Relaxed crystal structures

Ba2Sn3O8 (C2/m), relaxed in r2SCAN+rVV10:
{"group": "C2/m", "cell": {"a": 12.557, "b": 6.468, "c": 5.462, "beta": 109.98}, "sites": [["Ba", "4i", 0.2817, 0, 0.832], ["Sn", "2a", 0, 0, 0], ["Sn", "4h", 0, 0.2594, 0.5], ["O", "4i", 0.0919, 0, 0.4032], ["O", "4i", 0.3955, 0, 0.5196], ["O", "8j", 0.0932, 0.2172, 0.8857]]}

Ba4SrO5 (I4/m), relaxed in r2SCAN+rVV10:
{"group": "I4/m", "cell": {"a": 8.609, "c": 5.447}, "sites": [["Ba", "8h", 0.2022, 0.399, 0], ["Sr", "2a", 0, 0, 0], ["O", "2b", 0, 0, 0.5], ["O", "8h", 0.0953, 0.7137, 0]]}

Ba4SrO5 (R-3m), relaxed in r2SCAN+rVV10:
{"group": "R-3m", "cell": {"a": 3.843, "c": 47.285}, "sites": [["Sr", "3a", 0, 0, 0], ["Ba", "6c", 0, 0, 0.3976], ["Ba", "6c", 0, 0, 0.2008], ["O", "6c", 0, 0, 0.3032], ["O", "6c", 0, 0, 0.0984], ["O", "3b", 0, 0, 0.5]]}

Ba3Te2O9 (P63/mmc), relaxed in r2SCAN+rVV10:
{"group": "P6_3/mmc", "cell": {"a": 5.847, "c": 14.236}, "sites": [["Ba", "2c", "1/3", "2/3", 0.25], ["Ba", "4f", "1/3", "2/3", 0.5626], ["Te", "4e", 0, 0, 0.1487], ["O", "6h", 0.8563, 0.7126, 0.25], ["O", "12k", 0.1644, 0.3288, 0.0903]]}
